Relaxed structures: Fm-3m Au(110) on Cm InGa3N4(010) [wurtzite (11-20)]

10 cells of Au(110) on 2 of InGa3N4(010), with [1-10] along [001]; the film is strained by +3.8% and −2.4% in the plane and −1.2% along its normal. The learned potential PET-MAD placed the film on the substrate, for up to three pairs of terminations. DFT then relaxed up to 6 Å on each side of the interface, with the rest of the substrate held and the rest of the film rigid, and the same atoms of each slab alone.

The interface (Au80Ga84In28N112), relaxed in r2SCAN+rVV10:
304
Lattice="5.6767 0 0 0.1027 21.3309 0 0 0 48" pbc="T T F"
N 0.993 0.773 7.319
N 1.045 11.439 7.319
N 2.896 3.227 7.531
In 2.765 5.261 7.471
N 0.87 6.091 7.477
N 2.947 13.893 7.531
In 2.816 15.926 7.471
N 0.921 16.756 7.477
N 2.797 8.745 7.66
Ga 2.637 10.587 7.743
N 2.848 19.41 7.66
Ga 2.688 21.252 7.743
Ga 1.182 2.551 7.773
Ga 1.158 7.874 7.824
Ga 1.233 13.217 7.773
Ga 1.21 18.54 7.824
In 5.63 0.019 8.994
N 3.924 6.105 9.022
In 5.682 10.684 8.994
N 3.975 16.77 9.022
N 3.65 0.702 9.136
Ga 3.817 2.658 9.11
N 0.016 3.348 9.122
Ga 5.699 5.362 9.06
Ga 3.828 8.039 9.131
N 3.701 11.368 9.136
Ga 3.868 13.323 9.11
N 0.068 14.013 9.122
Ga 5.75 16.028 9.06
Ga 3.879 18.704 9.131
N 5.69 8.57 9.189
N 5.741 19.235 9.189
N 1.018 0.766 10.703
In 2.882 5.346 10.72
N 0.857 5.998 10.744
N 1.069 11.432 10.703
In 2.933 16.011 10.72
N 0.908 16.663 10.744
Ga 2.792 0.013 10.776
Ga 0.97 2.702 10.789
N 2.871 3.216 10.767
Ga 0.977 7.957 10.8
N 2.851 8.668 10.784
Ga 2.843 10.679 10.776
Ga 1.022 13.368 10.789
N 2.922 13.882 10.767
Ga 1.028 18.623 10.8
N 2.902 19.334 10.784
In 0.002 0.001 12.382
N 3.672 0.669 12.382
Ga 3.78 2.624 12.382
N 5.662 3.346 12.382
Ga 5.674 5.354 12.382
N 3.914 6.117 12.382
Ga 3.816 8.043 12.382
N 0.043 8.541 12.382
In 0.053 10.666 12.382
N 3.723 11.335 12.382
Ga 3.832 13.29 12.382
N 5.714 14.011 12.382
Ga 5.725 16.019 12.382
N 3.965 16.782 12.382
Ga 3.867 18.709 12.382
N 0.095 19.206 12.382
Ga 2.81 0.021 14.014
N 1.05 0.784 14.014
Ga 0.952 2.711 14.014
N 2.856 3.208 14.014
In 2.866 5.333 14.014
N 0.859 6.002 14.014
Ga 0.968 7.957 14.014
N 2.85 8.679 14.014
Ga 2.861 10.687 14.014
N 1.101 11.449 14.014
Ga 1.003 13.376 14.014
N 2.907 13.873 14.014
In 2.917 15.999 14.014
N 0.91 16.668 14.014
Ga 1.019 18.623 14.014
N 2.901 19.344 14.014
In 0.002 0.001 15.646
N 3.672 0.669 15.646
Ga 3.78 2.624 15.646
N 5.662 3.346 15.646
Ga 5.674 5.354 15.646
N 3.914 6.117 15.646
Ga 3.816 8.043 15.646
N 0.043 8.541 15.646
In 0.053 10.666 15.646
N 3.723 11.335 15.646
Ga 3.832 13.29 15.646
N 5.714 14.011 15.646
Ga 5.725 16.019 15.646
N 3.965 16.782 15.646
Ga 3.867 18.709 15.646
N 0.095 19.206 15.646
Ga 2.81 0.021 17.277
N 1.05 0.784 17.277
Ga 0.952 2.711 17.277
N 2.856 3.208 17.277
In 2.866 5.333 17.277
N 0.859 6.002 17.277
Ga 0.968 7.957 17.277
N 2.85 8.679 17.277
Ga 2.861 10.687 17.277
N 1.101 11.449 17.277
Ga 1.003 13.376 17.277
N 2.907 13.873 17.277
In 2.917 15.999 17.277
N 0.91 16.668 17.277
Ga 1.019 18.623 17.277
N 2.901 19.344 17.277
In 0.002 0.001 18.909
N 3.672 0.669 18.909
Ga 3.78 2.624 18.909
N 5.662 3.346 18.909
Ga 5.674 5.354 18.909
N 3.914 6.117 18.909
Ga 3.816 8.043 18.909
N 0.043 8.541 18.909
In 0.053 10.666 18.909
N 3.723 11.335 18.909
Ga 3.832 13.29 18.909
N 5.714 14.011 18.909
Ga 5.725 16.019 18.909
N 3.965 16.782 18.909
Ga 3.867 18.709 18.909
N 0.095 19.206 18.909
Ga 2.81 0.021 20.541
N 1.05 0.784 20.541
Ga 0.952 2.711 20.541
N 2.856 3.208 20.541
In 2.866 5.333 20.541
N 0.859 6.002 20.541
Ga 0.968 7.957 20.541
N 2.85 8.679 20.541
Ga 2.861 10.687 20.541
N 1.101 11.449 20.541
Ga 1.003 13.376 20.541
N 2.907 13.873 20.541
In 2.917 15.999 20.541
N 0.91 16.668 20.541
Ga 1.019 18.623 20.541
N 2.901 19.344 20.541
In 0.002 0.001 22.172
N 3.672 0.669 22.172
Ga 3.78 2.624 22.172
N 5.662 3.346 22.172
Ga 5.674 5.354 22.172
N 3.914 6.117 22.172
Ga 3.816 8.043 22.172
N 0.043 8.541 22.172
In 0.053 10.666 22.172
N 3.723 11.335 22.172
Ga 3.832 13.29 22.172
N 5.714 14.011 22.172
Ga 5.725 16.019 22.172
N 3.965 16.782 22.172
Ga 3.867 18.709 22.172
N 0.095 19.206 22.172
Ga 2.81 0.021 23.804
N 1.05 0.784 23.804
Ga 0.952 2.711 23.804
N 2.856 3.208 23.804
In 2.866 5.333 23.804
N 0.859 6.002 23.804
Ga 0.968 7.957 23.804
N 2.85 8.679 23.804
Ga 2.861 10.687 23.804
N 1.101 11.449 23.804
Ga 1.003 13.376 23.804
N 2.907 13.873 23.804
In 2.917 15.999 23.804
N 0.91 16.668 23.804
Ga 1.019 18.623 23.804
N 2.901 19.344 23.804
N 3.683 0.677 25.425
Ga 3.796 2.634 25.411
N 5.673 3.34 25.408
Ga 5.661 5.35 25.402
Ga 3.835 8.048 25.415
N 0.046 8.571 25.4
N 3.725 11.327 25.421
Ga 3.841 13.27 25.387
N 5.713 13.994 25.417
Ga 5.708 15.998 25.423
Ga 3.891 18.701 25.384
N 0.107 19.221 25.416
In 0.021 0.021 25.474
N 3.9 6.109 25.469
In 0.077 10.697 25.519
N 3.945 16.775 25.478
N 2.846 3.235 27.023
N 0.869 6.087 26.998
Ga 0.992 8.035 27.034
N 2.86 8.677 27.046
Ga 1.027 13.344 27.048
N 2.881 13.907 26.975
N 0.893 16.677 27.042
Ga 1.057 18.618 27.029
N 2.916 19.373 27.028
Ga 2.852 0.06 27.086
N 1.078 0.769 27.141
Ga 0.984 2.7 27.054
In 2.83 5.352 27.134
Ga 2.903 10.685 27.108
In 2.874 15.994 27.141
N 1.126 11.428 27.209
Ga 5.56 5.368 28.434
Ga 3.943 13.258 28.423
Ga 4.041 18.635 28.394
N 5.628 3.478 28.476
N 5.666 8.66 28.531
N 5.688 14.088 28.546
N 3.804 0.779 28.599
Ga 3.905 2.676 28.564
Ga 3.87 8.012 28.608
N 3.851 11.418 28.576
N 0.15 19.152 28.636
Ga 5.691 15.999 28.654
N 3.945 16.786 28.746
N 3.862 6.088 28.821
In 0.2 21.263 28.808
In 0.129 10.786 29.01
Au 3.363 4.625 30.471
Au 0.703 17.676 30.46
Au 0.442 13.159 30.578
Au 3.479 0.314 30.727
Au 0.586 4.58 30.725
Au 0.537 8.614 30.674
Au 3.485 17.481 30.765
Au 3.3 8.913 30.87
Au 3.215 13.216 30.86
Au 0.774 0.51 31.195
Au 1.795 15.437 31.81
Au 2.153 2.689 32.049
Au 1.818 11.041 31.974
Au 4.717 11.055 32.05
Au 4.705 15.275 32.048
Au 4.874 2.574 32.097
Au 1.96 6.673 32.063
Au 4.776 6.687 32.079
Au 2.125 19.535 32.107
Au 4.946 19.593 32.116
Au 0.543 17.409 33.438
Au 3.268 0.394 33.515
Au 0.537 8.9 33.468
Au 0.54 13.2 33.458
Au 3.385 17.396 33.539
Au 0.554 4.65 33.583
Au 3.406 4.695 33.556
Au 3.374 8.934 33.613
Au 3.358 13.178 33.62
Au 0.413 0.363 33.781
Au 1.936 11.041 34.938
Au 1.942 15.301 34.913
Au 1.907 2.516 34.958
Au 4.721 2.536 34.983
Au 1.947 6.788 34.967
Au 4.79 6.794 34.974
Au 4.801 11.043 34.96
Au 4.805 15.306 34.956
Au 1.959 19.512 34.982
Au 4.788 19.511 34.986
Au 0.469 0.358 36.431
Au 3.307 0.358 36.431
Au 0.49 4.624 36.431
Au 3.328 4.624 36.431
Au 0.51 8.89 36.431
Au 3.348 8.89 36.431
Au 0.53 13.156 36.431
Au 3.369 13.156 36.431
Au 0.551 17.422 36.431
Au 3.389 17.422 36.431
Au 1.904 2.488 37.808
Au 4.743 2.488 37.808
Au 1.925 6.754 37.808
Au 4.763 6.754 37.808
Au 1.945 11.02 37.808
Au 4.784 11.02 37.808
Au 1.966 15.286 37.808
Au 4.804 15.286 37.808
Au 1.986 19.553 37.808
Au 4.825 19.553 37.808
Au 0.474 0.352 39.409
Au 3.312 0.352 39.409
Au 0.495 4.618 39.409
Au 3.333 4.618 39.409
Au 0.515 8.884 39.409
Au 3.354 8.884 39.409
Au 0.536 13.15 39.409
Au 3.374 13.15 39.409
Au 0.556 17.416 39.409
Au 3.395 17.416 39.409
Au 1.905 2.484 40.621
Au 4.743 2.484 40.621
Au 1.926 6.75 40.621
Au 4.764 6.75 40.621
Au 1.946 11.017 40.621
Au 4.785 11.017 40.621
Au 1.967 15.283 40.621
Au 4.805 15.283 40.621
Au 1.987 19.549 40.621
Au 4.825 19.549 40.621

The strained slab of Fm-3m Au(110) alone (Au80), relaxed in r2SCAN+rVV10:
80
Lattice="5.6767 0 0 0.1027 21.3309 0 0 0 23.04" pbc="T T F"
Au 0.486 0.367 6.589
Au 3.325 0.369 6.589
Au 0.51 4.632 6.594
Au 3.348 4.631 6.593
Au 0.528 8.901 6.592
Au 3.367 8.902 6.592
Au 0.546 13.171 6.594
Au 3.384 13.171 6.594
Au 0.566 17.44 6.591
Au 3.405 17.44 6.591
Au 1.916 2.498 7.803
Au 4.753 2.498 7.798
Au 1.936 6.767 7.794
Au 4.774 6.767 7.797
Au 1.953 11.035 7.795
Au 4.792 11.035 7.798
Au 1.972 15.304 7.798
Au 4.811 15.305 7.795
Au 1.995 19.57 7.797
Au 4.833 19.57 7.8
Au 0.481 0.37 9.399
Au 3.319 0.366 9.399
Au 0.501 4.635 9.402
Au 3.34 4.636 9.403
Au 0.517 8.903 9.402
Au 3.354 8.9 9.401
Au 0.54 13.167 9.402
Au 3.379 13.168 9.402
Au 0.562 17.434 9.401
Au 3.4 17.433 9.401
Au 1.911 2.502 10.769
Au 4.748 2.502 10.768
Au 1.925 6.771 10.767
Au 4.764 6.77 10.768
Au 1.946 11.035 10.768
Au 4.785 11.035 10.768
Au 1.969 15.302 10.768
Au 4.808 15.302 10.768
Au 1.989 19.568 10.768
Au 4.827 19.568 10.768
Au 0.474 0.371 12.261
Au 3.312 0.371 12.261
Au 0.495 4.638 12.261
Au 3.333 4.638 12.261
Au 0.515 8.904 12.261
Au 3.353 8.904 12.261
Au 0.536 13.17 12.261
Au 3.374 13.17 12.261
Au 0.556 17.436 12.261
Au 3.394 17.436 12.261
Au 1.909 2.502 13.639
Au 4.748 2.502 13.639
Au 1.93 6.768 13.639
Au 4.768 6.768 13.639
Au 1.95 11.034 13.639
Au 4.789 11.034 13.639
Au 1.971 15.3 13.639
Au 4.809 15.3 13.639
Au 1.991 19.566 13.639
Au 4.83 19.566 13.639
Au 0.479 0.365 15.24
Au 3.318 0.365 15.24
Au 0.5 4.632 15.24
Au 3.338 4.632 15.24
Au 0.52 8.898 15.24
Au 3.359 8.898 15.24
Au 0.541 13.164 15.24
Au 3.379 13.164 15.24
Au 0.561 17.43 15.24
Au 3.4 17.43 15.24
Au 1.91 2.498 16.451
Au 4.748 2.498 16.451
Au 1.931 6.764 16.451
Au 4.769 6.764 16.451
Au 1.951 11.03 16.451
Au 4.79 11.03 16.451
Au 1.972 15.297 16.451
Au 4.81 15.297 16.451
Au 1.992 19.563 16.451
Au 4.831 19.563 16.451
